Relaxed structures: NbVInC

In NbVInC, every V atom was replaced by Zr, Mo or Ta. Each began in the structure of NbVInC, and the atoms and the lattice relaxed within its symmetry.

NbVInC (P-3m1), relaxed in PBEsol (our DFT code):
{"group": "P-3m1", "cell": {"a": 3.094, "c": 13.8}, "sites": [["C", "1a", 0, 0, 0], ["C", "1b", 0, 0, 0.5], ["In", "2d", "1/3", "2/3", 0.7362], ["Nb", "2d", "1/3", "2/3", 0.0878], ["V", "2d", "1/3", "2/3", 0.4288]]}

NbVInC (P-3m1), relaxed in mBEEF (VASP):
{"group": "P-3m1", "cell": {"a": 3.105, "c": 13.799}, "sites": [["C", "1a", 0, 0, 0], ["C", "1b", 0, 0, 0.5], ["In", "2d", "1/3", "2/3", 0.7366], ["Nb", "2d", "1/3", "2/3", 0.0873], ["V", "2d", "1/3", "2/3", 0.4282]]}

NbVInC (P-3m1), relaxed in r2SCAN+SOC (our DFT code):
{"group": "P-3m1", "cell": {"a": 3.122, "c": 13.87}, "sites": [["C", "1a", 0, 0, 0], ["C", "1b", 0, 0, 0.5], ["In", "2d", "1/3", "2/3", 0.7359], ["Nb", "2d", "1/3", "2/3", 0.0879], ["V", "2d", "1/3", "2/3", 0.4301]]}

NbVInC (P-3m1), relaxed in HSE06 (our DFT code):
{"group": "P-3m1", "cell": {"a": 3.113, "c": 13.779}, "sites": [["C", "1a", 0, 0, 0], ["C", "1b", 0, 0, 0.5], ["In", "2d", "1/3", "2/3", 0.7357], ["Nb", "2d", "1/3", "2/3", 0.0877], ["V", "2d", "1/3", "2/3", 0.4321]]}

NbMoInC (P-3m1), relaxed in PBEsol (our DFT code):
{"group": "P-3m1", "cell": {"a": 3.127, "c": 14.077}, "sites": [["C", "1a", 0, 0, 0], ["C", "1b", 0, 0, 0.5], ["In", "2d", "1/3", "2/3", 0.7433], ["Mo", "2d", "1/3", "2/3", 0.4215], ["Nb", "2d", "1/3", "2/3", 0.085]]}

NbMoInC (P-3m1), relaxed in r2SCAN+SOC (our DFT code):
{"group": "P-3m1", "cell": {"a": 3.15, "c": 14.163}, "sites": [["C", "1a", 0, 0, 0], ["C", "1b", 0, 0, 0.5], ["In", "2d", "1/3", "2/3", 0.7429], ["Mo", "2d", "1/3", "2/3", 0.4218], ["Nb", "2d", "1/3", "2/3", 0.085]]}

NbTaInC (P-3m1), relaxed in mBEEF (VASP):
{"group": "P-3m1", "cell": {"a": 3.145, "c": 14.35}, "sites": [["C", "1a", 0, 0, 0], ["C", "1b", 0, 0, 0.5], ["In", "2d", "1/3", "2/3", 0.7494], ["Nb", "2d", "1/3", "2/3", 0.0828], ["Ta", "2d", "1/3", "2/3", 0.4179]]}

NbTaInC (P-3m1), held on the lattice of NbVInC, relaxed in r2SCAN (our DFT code):
{"group": "P-3m1", "cell": {"a": 3.122, "c": 13.872}, "sites": [["C", "1a", 0, 0, 0], ["C", "1b", 0, 0, 0.5], ["In", "2d", "1/3", "2/3", 0.75], ["Nb", "2d", "1/3", "2/3", 0.085], ["Ta", "2d", "1/3", "2/3", 0.4153]]}

NbTaInC (P-3m1), held on the lattice of NbVInC, relaxed in PBEsol (our DFT code):
{"group": "P-3m1", "cell": {"a": 3.094, "c": 13.8}, "sites": [["C", "1a", 0, 0, 0], ["C", "1b", 0, 0, 0.5], ["In", "2d", "1/3", "2/3", 0.7503], ["Nb", "2d", "1/3", "2/3", 0.085], ["Ta", "2d", "1/3", "2/3", 0.4149]]}

NbTaInC (P-3m1), held on the lattice of NbVInC, relaxed in r2SCAN+SOC (our DFT code):
{"group": "P-3m1", "cell": {"a": 3.122, "c": 13.869}, "sites": [["C", "1a", 0, 0, 0], ["C", "1b", 0, 0, 0.5], ["In", "2d", "1/3", "2/3", 0.7499], ["Nb", "2d", "1/3", "2/3", 0.085], ["Ta", "2d", "1/3", "2/3", 0.4154]]}
